Relaxed structures: Fmmm Rb2P3(011) on P63cm GdInO3(10-10)

2 cells of Rb2P3(011) on 2 of GdInO3(10-10), with [21-1] along [0001]; the film is strained by +1.7% and −2.2% in the plane and +0.4% along its normal. The learned potential PET-MAD placed the film on the substrate, for up to three pairs of terminations. DFT then relaxed up to 6 Å on each side of the interface, with the rest of the substrate held and the rest of the film rigid, and the same atoms of each slab alone.

The interface (48 Gd, 48 In, 144 O, 72 P and 48 Rb atoms), relaxed in r2SCAN+rVV10:
360
Lattice="0 12.2973 0 -12.6468 0 0 0 0 60.48" pbc="T T F"
O -6.535 2.388 7.513
O -0.212 2.388 7.513
O -10.884 4.905 7.505
O -4.561 4.905 7.505
O -12.43 8.538 7.512
O -6.107 8.538 7.512
O -8.087 11.054 7.501
O -1.764 11.054 7.501
O -10.496 0.878 7.654
O -4.172 0.878 7.654
In -10.818 2.886 7.666
In -4.495 2.886 7.666
O -8.471 7.028 7.653
O -2.147 7.028 7.653
In -8.149 9.035 7.666
In -1.825 9.035 7.666
Gd -6.359 0.131 7.762
Gd -0.036 0.131 7.762
Gd -12.61 6.282 7.764
Gd -6.287 6.282 7.764
O -7.299 4.986 9.202
O -0.976 4.986 9.202
O -11.671 11.136 9.201
O -5.347 11.136 9.201
In -7.457 2.866 9.306
In -1.134 2.866 9.306
O -9.517 3.252 9.349
O -3.194 3.252 9.349
Gd -9.477 5.736 9.274
Gd -3.154 5.736 9.274
In -11.513 9.016 9.306
In -5.19 9.016 9.306
O -9.453 9.402 9.349
O -3.13 9.402 9.349
Gd -9.493 11.885 9.276
Gd -3.17 11.885 9.276
O -7.496 0.749 9.546
O -1.172 0.749 9.546
O -11.473 6.899 9.548
O -5.15 6.899 9.548
O -10.627 0.765 10.996
O -4.304 0.765 10.996
O -8.342 6.914 10.995
O -2.019 6.914 10.995
O -6.346 3.185 11.114
O -0.023 3.185 11.114
O -12.623 9.335 11.114
O -6.3 9.335 11.114
In -10.561 2.851 11.158
In -4.238 2.851 11.158
Gd -6.324 5.702 11.189
Gd -0.001 5.702 11.189
In -8.409 8.999 11.157
In -2.086 8.999 11.157
Gd -6.324 11.851 11.189
Gd 0 11.851 11.189
O -10.462 4.951 11.305
O -4.138 4.951 11.305
O -8.508 11.099 11.305
O -2.184 11.099 11.305
Gd -9.485 0.023 12.948
Gd -3.162 0.023 12.948
O -7.194 0.761 12.948
O -0.87 0.761 12.948
O -9.485 2.46 12.948
O -3.162 2.46 12.948
In -7.376 2.837 12.948
In -1.053 2.837 12.948
O -7.554 4.933 12.948
O -1.23 4.933 12.948
Gd -9.485 6.172 12.948
Gd -3.162 6.172 12.948
O -11.777 6.91 12.948
O -5.453 6.91 12.948
O -9.485 8.609 12.948
O -3.162 8.609 12.948
In -11.594 8.985 12.948
In -5.271 8.985 12.948
O -11.416 11.082 12.948
O -5.093 11.082 12.948
O -10.451 4.933 14.62
O -4.127 4.933 14.62
O -8.52 11.082 14.62
O -2.196 11.082 14.62
In -10.54 2.837 14.774
In -4.216 2.837 14.774
O -6.323 3.176 14.773
O 0 3.176 14.773
Gd -6.323 5.714 14.773
Gd 0 5.714 14.773
In -8.431 8.985 14.774
In -2.107 8.985 14.774
O -6.323 9.324 14.773
O 0 9.324 14.773
Gd -6.323 11.863 14.773
Gd 0 11.863 14.773
O -10.631 0.761 14.932
O -4.307 0.761 14.932
O -8.339 6.91 14.932
O -2.016 6.91 14.932
O -7.469 0.761 16.44
O -1.146 0.761 16.44
O -11.501 6.91 16.44
O -5.178 6.91 16.44
In -7.378 2.837 16.598
In -1.054 2.837 16.598
O -9.485 3.176 16.599
O -3.162 3.176 16.599
Gd -9.485 5.714 16.599
Gd -3.162 5.714 16.599
In -11.592 8.985 16.598
In -5.269 8.985 16.598
O -9.485 9.324 16.599
O -3.162 9.324 16.599
Gd -9.485 11.863 16.599
Gd -3.162 11.863 16.599
O -7.289 4.933 16.752
O -0.966 4.933 16.752
O -11.681 11.082 16.752
O -5.358 11.082 16.752
Gd -6.323 0.023 18.424
Gd 0 0.023 18.424
O -10.355 0.761 18.424
O -4.032 0.761 18.424
O -6.323 2.46 18.424
O 0 2.46 18.424
In -10.538 2.837 18.424
In -4.215 2.837 18.424
O -10.716 4.933 18.424
O -4.392 4.933 18.424
Gd -6.323 6.172 18.424
Gd 0 6.172 18.424
O -8.615 6.91 18.424
O -2.291 6.91 18.424
O -6.323 8.609 18.424
O 0 8.609 18.424
In -8.432 8.985 18.424
In -2.109 8.985 18.424
O -8.255 11.082 18.424
O -1.931 11.082 18.424
O -7.289 4.933 20.097
O -0.966 4.933 20.097
O -11.681 11.082 20.097
O -5.358 11.082 20.097
O -9.485 3.176 20.25
O -3.162 3.176 20.25
Gd -9.485 5.714 20.25
Gd -3.162 5.714 20.25
O -9.485 9.324 20.25
O -3.162 9.324 20.25
Gd -9.485 11.863 20.25
Gd -3.162 11.863 20.25
In -7.378 2.837 20.25
In -1.054 2.837 20.25
In -11.592 8.985 20.25
In -5.269 8.985 20.25
O -7.469 0.761 20.409
O -1.146 0.761 20.409
O -11.501 6.91 20.409
O -5.178 6.91 20.409
O -10.631 0.761 21.916
O -4.307 0.761 21.916
O -8.339 6.91 21.916
O -2.016 6.91 21.916
In -10.54 2.837 22.074
In -4.216 2.837 22.074
O -6.323 3.176 22.075
O 0 3.176 22.075
Gd -6.323 5.714 22.075
Gd 0 5.714 22.075
In -8.431 8.985 22.074
In -2.107 8.985 22.074
O -6.323 9.324 22.075
O 0 9.324 22.075
Gd -6.323 11.863 22.075
Gd 0 11.863 22.075
O -10.451 4.933 22.228
O -4.127 4.933 22.228
O -8.52 11.082 22.228
O -2.196 11.082 22.228
Gd -3.14 0.035 23.85
In -7.429 2.852 23.848
Gd -3.155 6.2 23.846
Gd -9.488 0.046 23.88
O -7.189 0.788 23.872
O -0.864 0.758 23.903
O -3.175 2.447 23.897
In -1.053 2.83 23.926
O -1.234 4.925 23.905
O -7.565 4.952 23.906
Gd -9.514 6.19 23.871
O -11.801 6.929 23.891
O -5.457 6.925 23.89
O -9.482 8.609 23.903
O -3.117 8.611 23.933
In -5.227 8.991 23.888
O -11.421 11.082 23.927
O -5.092 11.084 23.901
O -9.543 2.472 23.953
In -11.621 8.998 23.968
O -4.196 4.919 25.434
O -10.479 4.917 25.534
O -2.191 11.022 25.498
O -8.449 11.121 25.489
In -4.277 2.794 25.693
O -6.361 3.173 25.651
Gd -6.344 5.747 25.742
In -8.355 8.978 25.68
O -6.262 9.26 25.722
Gd -6.306 11.84 25.721
In -10.664 2.814 25.815
O -0.088 3.117 25.797
Gd -0.019 5.682 25.765
In -2.067 8.941 25.833
Gd -12.62 11.86 25.821
O -10.578 0.723 25.921
O -4.3 0.707 25.867
O -8.362 6.872 25.879
O -2.069 6.864 25.894
O -12.611 9.326 25.852
In -7.746 2.887 27.233
O -1.316 0.723 27.312
O -7.597 0.883 27.343
Gd -3.232 5.513 27.288
O -11.405 6.974 27.287
Gd -3.143 11.747 27.306
Gd -9.52 5.742 27.405
O -9.287 9.511 27.402
Gd -9.424 11.753 27.418
O -3.402 3.229 27.506
O -5.028 6.887 27.491
O -1.126 4.918 27.586
In -5.216 8.964 27.592
O -5.278 11.064 27.644
In -1.301 2.8 27.651
O -9.748 3.312 27.67
O -7.366 4.841 27.662
In -11.261 9.024 27.668
O -3.036 9.369 27.7
O -11.57 11.112 27.741
Rb -0.874 7.208 29.036
Rb -5.649 1.05 29.169
P -7.174 8.733 29.614
Rb -6.192 5.491 29.95
P -8.873 7.406 29.998
Rb -0.398 11.552 29.955
P -0.83 2.486 30.165
P -10.748 8.47 30.347
P -7.252 10.726 30.304
Rb -10.108 2.641 30.577
P -2.753 1.612 30.654
P -0.325 4.437 30.863
Rb -3.885 8.44 31.025
P -9.015 11.542 31.157
P -4.266 2.91 31.482
P -1.862 5.674 31.673
P -10.595 10.178 31.693
P -3.738 4.836 32.239
Rb -10.94 6.07 32.763
Rb -4.737 12.078 32.778
Rb -7.76 8.684 33.04
Rb -1.334 2.646 33.438
P -8.749 3.62 33.792
P -2.431 9.767 33.805
P -10.707 2.971 34.414
P -8.046 5.554 34.427
P -4.418 9.123 34.373
P -1.757 11.718 34.391
Rb -8.456 0.289 34.996
Rb -5.317 3.385 34.973
Rb -2.133 6.438 34.996
Rb -11.64 9.533 34.973
P -3.025 0.693 35.575
P -12.001 4.26 35.58
P -9.348 6.842 35.575
P -5.678 10.408 35.58
P -4.988 0.056 36.169
P -11.311 6.204 36.169
Rb -12.364 1.013 36.752
Rb -6.04 7.162 36.752
Rb -8.978 3.871 37.233
Rb -2.654 10.02 37.233
P -3.701 4.825 37.827
P -10.025 10.974 37.827
P -9.345 0.629 38.404
P -5.676 4.196 38.408
P -3.021 6.778 38.404
P -11.999 10.344 38.408
Rb -3.383 1.506 39.017
Rb -0.244 4.601 38.993
Rb -9.707 7.654 39.017
Rb -6.568 10.75 38.993
P -10.599 1.909 39.596
P -6.929 5.476 39.6
P -4.275 8.058 39.596
P -0.605 11.625 39.6
P -12.562 1.272 40.19
P -6.239 7.421 40.19
Rb -7.291 2.229 40.772
Rb -0.967 8.378 40.772
Rb -3.905 5.088 41.254
Rb -10.229 11.236 41.254
P -11.276 6.041 41.848
P -4.952 12.19 41.848
P -4.272 1.845 42.425
P -0.603 5.412 42.429
P -10.596 7.994 42.425
P -6.927 11.56 42.429
Rb -10.958 2.722 43.037
Rb -7.818 5.817 43.014
Rb -4.634 8.87 43.037
Rb -1.495 11.966 43.014
P -8.18 0.544 43.621
P -5.526 3.126 43.616
P -1.856 6.692 43.621
P -11.85 9.274 43.616
P -7.49 2.488 44.211
P -1.166 8.637 44.211
Rb -2.218 3.446 44.793
Rb -8.542 9.594 44.793
Rb -5.156 0.155 45.275
Rb -11.479 6.304 45.275
P -12.526 1.109 45.869
P -6.203 7.257 45.869
P -1.854 0.479 46.45
P -11.847 3.061 46.445
P -8.178 6.628 46.45
P -5.523 9.21 46.445
Rb -9.069 0.885 47.035
Rb -2.746 7.033 47.035
Rb -5.885 3.938 47.058
Rb -12.208 10.087 47.058
P -3.12 1.768 47.622
P -0.46 4.354 47.625
P -9.444 7.917 47.622
P -6.784 10.502 47.625
P -2.405 3.69 48.288
P -8.728 9.839 48.288
Rb -9.734 4.59 48.734
Rb -3.411 10.739 48.734
Rb -0.068 1.346 49.264
Rb -6.391 7.494 49.264
P -7.514 2.375 49.895
P -1.191 8.523 49.895
P -9.395 1.647 50.675
P -6.777 4.241 50.682
P -3.072 7.795 50.675
P -0.453 10.39 50.682
Rb -4.141 2.031 50.866
Rb -0.726 5.271 50.939
Rb -10.465 8.179 50.866
Rb -7.049 11.42 50.939
P -10.748 3.037 51.597
P -8.152 5.598 51.617
P -4.425 9.186 51.597
P -1.828 11.746 51.617
P -10.099 4.972 52.17
P -3.776 11.121 52.17
Rb -11.505 0.125 52.996
Rb -5.181 6.274 52.996

The strained slab of Fmmm Rb2P3(011) alone (72 P and 48 Rb atoms), relaxed in r2SCAN+rVV10:
120
Lattice="0 12.2973 0 -12.6468 0 0 0 0 38.4" pbc="T T F"
Rb -6.017 1.044 7.231
Rb -12.337 7.19 7.229
P -1.162 2.383 7.97
P -7.485 8.533 7.97
P -3.065 1.698 8.667
P -0.479 4.292 8.653
P -9.388 7.846 8.667
P -6.802 10.442 8.654
Rb -10.518 2.053 9.281
Rb -7.066 5.306 9.342
Rb -4.194 8.202 9.28
Rb -0.743 11.454 9.342
P -4.477 3.081 9.546
P -10.8 9.229 9.545
P -1.841 5.712 9.55
P -8.165 11.86 9.551
P -3.733 4.967 10.338
P -10.057 11.115 10.338
Rb -11.167 5.999 10.944
Rb -4.843 12.147 10.944
Rb -1.504 2.76 11.428
Rb -7.828 8.909 11.428
P -8.798 3.624 11.992
P -2.474 9.773 11.993
P -10.774 2.99 12.579
P -8.116 5.58 12.58
P -4.45 9.139 12.579
P -1.793 11.729 12.58
Rb -8.483 0.305 13.18
Rb -5.344 3.4 13.157
Rb -2.159 6.454 13.18
Rb -11.667 9.549 13.157
P -3.051 0.709 13.76
P -12.028 4.276 13.764
P -9.375 6.857 13.76
P -5.705 10.424 13.764
P -5.015 0.071 14.354
P -11.338 6.22 14.354
Rb -12.39 1.029 14.936
Rb -6.067 7.178 14.936
Rb -9.005 3.887 15.418
Rb -2.681 10.036 15.418
P -3.728 4.841 16.012
P -10.052 10.989 16.012
P -9.372 0.645 16.588
P -5.703 4.211 16.593
P -3.048 6.793 16.588
P -12.026 10.36 16.593
Rb -3.41 1.521 17.201
Rb -0.271 4.617 17.178
Rb -9.734 7.67 17.201
Rb -6.594 10.765 17.178
P -10.626 1.925 17.78
P -6.956 5.492 17.785
P -4.302 8.074 17.78
P -0.632 11.64 17.785
P -12.589 1.288 18.375
P -6.266 7.436 18.375
Rb -7.318 2.245 18.957
Rb -0.994 8.394 18.957
Rb -3.932 5.103 19.439
Rb -10.255 11.252 19.439
P -11.302 6.057 20.032
P -4.979 12.206 20.032
P -4.299 1.861 20.609
P -0.63 5.428 20.614
P -10.622 8.009 20.609
P -6.954 11.576 20.614
Rb -10.985 2.737 21.222
Rb -7.845 5.833 21.198
Rb -4.661 8.886 21.222
Rb -1.522 11.982 21.198
P -8.206 0.559 21.806
P -5.553 3.141 21.801
P -1.883 6.708 21.806
P -11.876 9.29 21.801
P -7.516 2.504 22.395
P -1.193 8.653 22.395
Rb -2.245 3.461 22.977
Rb -8.569 9.61 22.977
Rb -5.183 0.171 23.459
Rb -11.506 6.319 23.459
P -12.553 1.125 24.053
P -6.23 7.273 24.053
P -1.881 0.495 24.634
P -11.873 3.077 24.63
P -8.204 6.644 24.634
P -5.55 9.226 24.63
Rb -9.096 0.9 25.219
Rb -5.912 3.954 25.242
Rb -2.773 7.049 25.219
Rb -12.235 10.102 25.242
P -3.147 1.784 25.807
P -0.487 4.369 25.81
P -9.471 7.932 25.807
P -6.811 10.518 25.81
P -2.432 3.706 26.472
P -8.755 9.854 26.472
Rb -9.761 4.606 26.919
Rb -3.438 10.755 26.919
Rb -0.094 1.361 27.448
Rb -6.418 7.51 27.448
P -7.541 2.39 28.079
P -1.218 8.539 28.079
P -9.422 1.662 28.86
P -6.804 4.257 28.866
P -3.098 7.811 28.86
P -0.48 10.406 28.866
Rb -4.168 2.046 29.051
Rb -0.752 5.287 29.123
Rb -10.491 8.195 29.051
Rb -7.076 11.435 29.123
P -10.775 3.053 29.782
P -8.178 5.613 29.802
P -4.452 9.202 29.782
P -1.855 11.762 29.802
P -10.126 4.988 30.355
P -3.803 11.136 30.355
Rb -11.531 0.141 31.181
Rb -5.208 6.29 31.181

The interface (48 Gd, 48 In, 144 O, 72 P and 48 Rb atoms), relaxed in r2SCAN+rVV10:
360
Lattice="0 12.2973 0 -12.6468 0 0 0 0 60.48" pbc="T T F"
O -9.694 3.292 7.53
O -3.37 3.292 7.53
O -7.389 4.834 7.463
O -1.066 4.834 7.463
O -9.274 9.444 7.529
O -2.951 9.444 7.529
O -11.58 10.982 7.462
O -5.256 10.982 7.462
O -7.667 0.798 7.72
O -1.344 0.798 7.72
In -7.645 2.816 7.684
In -1.322 2.816 7.684
O -11.299 6.947 7.718
O -4.975 6.947 7.718
In -11.323 8.965 7.684
In -5 8.965 7.684
Gd -9.488 5.589 7.772
Gd -3.164 5.589 7.772
Gd -9.481 11.741 7.773
Gd -3.158 11.741 7.773
O -10.626 0.693 9.202
O -4.303 0.693 9.202
O -8.343 6.84 9.2
O -2.02 6.84 9.2
In -10.61 2.797 9.32
In -4.287 2.797 9.32
Gd -6.327 5.708 9.305
Gd -0.004 5.708 9.305
In -8.359 8.945 9.317
In -2.036 8.945 9.317
Gd -12.644 11.856 9.305
Gd -6.321 11.856 9.305
O -6.349 3.138 9.383
O -0.026 3.138 9.383
O -12.62 9.289 9.383
O -6.296 9.289 9.383
O -10.489 4.936 9.581
O -4.165 4.936 9.581
O -8.481 11.084 9.581
O -2.158 11.084 9.581
O -9.509 2.443 11.135
O -3.185 2.443 11.135
O -9.459 8.591 11.134
O -3.136 8.591 11.134
Gd -9.482 0.028 11.206
Gd -3.159 0.028 11.206
O -7.2 0.756 11.179
O -0.876 0.756 11.179
In -7.403 2.835 11.185
In -1.08 2.835 11.185
O -7.548 4.943 11.155
O -1.225 4.943 11.155
Gd -9.487 6.177 11.206
Gd -3.164 6.177 11.206
O -11.769 6.904 11.178
O -5.446 6.904 11.178
In -11.566 8.984 11.185
In -5.243 8.984 11.185
O -11.42 11.092 11.156
O -5.097 11.092 11.156
O -10.451 4.933 12.814
O -4.127 4.933 12.814
O -8.52 11.082 12.814
O -2.196 11.082 12.814
In -10.54 2.837 12.968
In -4.216 2.837 12.968
O -6.323 3.176 12.967
O 0 3.176 12.967
Gd -6.323 5.714 12.967
Gd 0 5.714 12.967
In -8.431 8.985 12.968
In -2.107 8.985 12.968
O -6.323 9.324 12.967
O 0 9.324 12.967
Gd -6.323 11.863 12.967
Gd 0 11.863 12.967
O -10.631 0.761 13.126
O -4.307 0.761 13.126
O -8.339 6.91 13.126
O -2.016 6.91 13.126
O -7.469 0.761 14.633
O -1.146 0.761 14.633
O -11.501 6.91 14.633
O -5.178 6.91 14.633
In -7.378 2.837 14.791
In -1.054 2.837 14.791
O -9.485 3.176 14.792
O -3.162 3.176 14.792
Gd -9.485 5.714 14.792
Gd -3.162 5.714 14.792
In -11.592 8.985 14.791
In -5.269 8.985 14.791
O -9.485 9.324 14.792
O -3.162 9.324 14.792
Gd -9.485 11.863 14.792
Gd -3.162 11.863 14.792
O -7.289 4.933 14.945
O -0.966 4.933 14.945
O -11.681 11.082 14.945
O -5.358 11.082 14.945
Gd -6.323 0.023 16.618
Gd 0 0.023 16.618
O -10.355 0.761 16.618
O -4.032 0.761 16.618
O -6.323 2.46 16.618
O 0 2.46 16.618
In -10.538 2.837 16.618
In -4.215 2.837 16.618
O -10.716 4.933 16.618
O -4.392 4.933 16.618
Gd -6.323 6.172 16.618
Gd 0 6.172 16.618
O -8.615 6.91 16.618
O -2.291 6.91 16.618
O -6.323 8.609 16.618
O 0 8.609 16.618
In -8.432 8.985 16.618
In -2.109 8.985 16.618
O -8.255 11.082 16.618
O -1.931 11.082 16.618
O -7.289 4.933 18.29
O -0.966 4.933 18.29
O -11.681 11.082 18.29
O -5.358 11.082 18.29
In -7.378 2.837 18.444
In -1.054 2.837 18.444
O -9.485 3.176 18.443
O -3.162 3.176 18.443
Gd -9.485 5.714 18.443
Gd -3.162 5.714 18.443
In -11.592 8.985 18.444
In -5.269 8.985 18.444
O -9.485 9.324 18.443
O -3.162 9.324 18.443
Gd -9.485 11.863 18.443
Gd -3.162 11.863 18.443
O -7.469 0.761 18.602
O -1.146 0.761 18.602
O -11.501 6.91 18.602
O -5.178 6.91 18.602
O -10.631 0.761 20.11
O -4.307 0.761 20.11
O -8.339 6.91 20.11
O -2.016 6.91 20.11
In -10.54 2.837 20.268
In -4.216 2.837 20.268
O -6.323 3.176 20.269
O 0 3.176 20.269
Gd -6.323 5.714 20.269
Gd 0 5.714 20.269
In -8.431 8.985 20.268
In -2.107 8.985 20.268
O -6.323 9.324 20.269
O 0 9.324 20.269
Gd -6.323 11.863 20.269
Gd 0 11.863 20.269
O -10.451 4.933 20.422
O -4.127 4.933 20.422
O -8.52 11.082 20.422
O -2.196 11.082 20.422
Gd -9.485 0.023 22.094
Gd -3.162 0.023 22.094
O -7.194 0.761 22.094
O -0.87 0.761 22.094
O -9.485 2.46 22.094
O -3.162 2.46 22.094
In -7.376 2.837 22.094
In -1.053 2.837 22.094
O -7.554 4.933 22.094
O -1.23 4.933 22.094
Gd -9.485 6.172 22.094
Gd -3.162 6.172 22.094
O -11.777 6.91 22.094
O -5.453 6.91 22.094
O -9.485 8.609 22.094
O -3.162 8.609 22.094
In -11.594 8.985 22.094
In -5.271 8.985 22.094
O -11.416 11.082 22.094
O -5.093 11.082 22.094
O -4.149 4.919 23.724
O -10.434 4.939 23.787
O -8.535 11.065 23.772
O -2.2 11.075 23.762
In -4.267 2.834 23.869
O 0 3.196 23.908
Gd -12.626 5.704 23.862
Gd -6.341 5.691 23.9
In -2.073 8.989 23.92
O -12.61 9.332 23.948
O -6.314 9.332 23.925
Gd -12.642 11.84 23.865
Gd -6.333 11.849 23.893
In -10.528 2.849 23.959
O -6.387 3.164 23.978
In -8.453 8.982 23.985
O -10.638 0.774 24.057
O -4.305 0.764 24.091
O -8.337 6.914 24.094
O -2.023 6.915 24.063
O -1.192 0.782 25.472
O -5.133 6.868 25.519
O -11.507 6.968 25.519
O -7.479 0.754 25.557
In -1.1 2.887 25.701
O -3.19 3.231 25.67
Gd -3.159 5.732 25.73
In -5.17 8.993 25.69
In -7.506 2.836 25.832
O -9.568 3.239 25.836
O -0.973 4.987 25.85
In -11.568 9.042 25.838
O -3.089 9.386 25.763
Gd -3.157 11.848 25.793
Gd -9.494 11.886 25.782
O -7.265 4.945 25.944
Gd -9.468 5.734 25.851
O -9.46 9.33 25.859
O -11.713 11.126 25.897
O -5.342 11.117 25.885
In -4.555 2.816 27.246
Gd -0.071 0.24 27.292
Gd -12.625 6.316 27.297
Gd -6.36 0.003 27.431
O -10.553 0.836 27.386
Gd -6.245 6.281 27.424
O -2.187 6.952 27.447
O -6.12 8.506 27.41
O -4.102 0.861 27.504
O -0.237 2.498 27.531
O -10.858 5.045 27.542
O -8.189 11.08 27.53
O -4.511 4.812 27.581
O -8.457 6.935 27.575
In -2.061 9.033 27.633
O -6.552 2.353 27.674
In -10.784 2.923 27.679
O -12.533 8.624 27.712
In -8.095 9 27.666
O -1.777 11.128 27.684
Rb -10.369 10.823 29.096
Rb -2.449 4.71 29.243
P -3.946 9.325 29.681
Rb -3.017 0.284 29.923
Rb -9.872 6.486 29.912
P -5.692 10.598 30.012
P -10.288 3.221 30.181
P -3.95 7.349 30.419
P -7.546 9.488 30.374
Rb -6.907 3.143 30.596
P -12.206 4.092 30.691
P -9.764 1.274 30.879
Rb -0.728 9.667 31.07
P -5.691 6.472 31.238
P -1.063 2.802 31.534
P -11.288 0.053 31.741
P -7.348 7.768 31.696
P -0.536 0.87 32.274
Rb -1.502 5.964 32.817
Rb -7.705 11.961 32.775
Rb -4.547 9.371 33.09
Rb -10.758 3.096 33.462
P -5.524 2.136 33.806
P -11.851 8.287 33.822
P -7.482 2.785 34.432
P -11.173 6.339 34.417
P -1.187 8.933 34.403
P -4.819 0.207 34.451
Rb -2.087 2.376 35.001
Rb -5.226 5.472 35.024
Rb -8.41 8.525 35.001
Rb -11.549 11.62 35.024
P -8.771 1.501 35.608
P -12.441 5.068 35.603
P -2.448 7.65 35.608
P -6.118 11.217 35.603
P -1.758 5.705 36.197
P -8.081 11.854 36.197
Rb -9.133 4.748 36.78
Rb -2.81 10.896 36.78
Rb -5.747 1.89 37.261
Rb -12.071 8.038 37.261
P -0.471 0.936 37.855
P -6.794 7.085 37.855
P -2.446 1.565 38.437
P -6.115 5.132 38.432
P -8.769 7.714 38.437
P -12.438 11.281 38.432
Rb -9.661 1.16 39.021
Rb -0.153 4.255 39.045
Rb -3.337 7.309 39.021
Rb -6.477 10.404 39.045
P -3.698 0.285 39.629
P -7.368 3.852 39.624
P -10.022 6.434 39.629
P -1.045 10 39.624
P -9.332 4.489 40.218
P -3.008 10.638 40.218
Rb -4.061 3.532 40.8
Rb -10.384 9.68 40.8
Rb -0.675 0.673 41.282
Rb -6.998 6.822 41.282
P -1.722 5.869 41.876
P -8.045 12.017 41.876
P -10.02 0.349 42.457
P -1.042 3.916 42.453
P -3.696 6.498 42.457
P -7.365 10.065 42.453
Rb -10.911 6.093 43.042
Rb -4.588 12.241 43.042
Rb -7.727 3.039 43.065
Rb -1.404 9.188 43.065
P -2.296 2.636 43.644
P -4.949 5.217 43.649
P -8.619 8.784 43.644
P -11.273 11.366 43.649
P -4.259 3.273 44.239
P -10.583 9.421 44.239
Rb -11.635 2.315 44.821
Rb -5.311 8.464 44.821
Rb -1.926 5.606 45.303
Rb -8.249 11.755 45.303
P -9.296 4.652 45.897
P -2.973 10.801 45.897
P -8.616 2.7 46.473
P -11.271 5.282 46.478
P -2.293 8.848 46.473
P -4.947 11.43 46.478
Rb -2.655 1.823 47.086
Rb -5.839 4.876 47.063
Rb -8.978 7.972 47.086
Rb -12.162 11.025 47.063
P -9.877 1.407 47.653
P -12.537 3.993 47.65
P -3.554 7.556 47.653
P -6.213 10.142 47.65
P -11.821 2.071 48.316
P -5.498 8.22 48.316
Rb -6.504 1.171 48.762
Rb -0.181 7.319 48.762
Rb -9.484 4.415 49.292
Rb -3.161 10.564 49.292
P -4.284 3.387 49.923
P -10.607 9.535 49.923
P -3.546 1.52 50.71
P -6.165 4.114 50.703
P -9.87 7.668 50.71
P -12.488 10.263 50.703
Rb -0.911 3.73 50.894
Rb -7.234 9.879 50.894
Rb -10.142 0.49 50.967
Rb -3.819 6.639 50.967
P -4.921 0.163 51.645
P -7.518 2.724 51.625
P -11.245 6.312 51.645
P -1.195 8.872 51.625
P -6.869 0.789 52.198
P -0.545 6.938 52.198
Rb -8.274 5.636 53.024
Rb -1.951 11.784 53.024
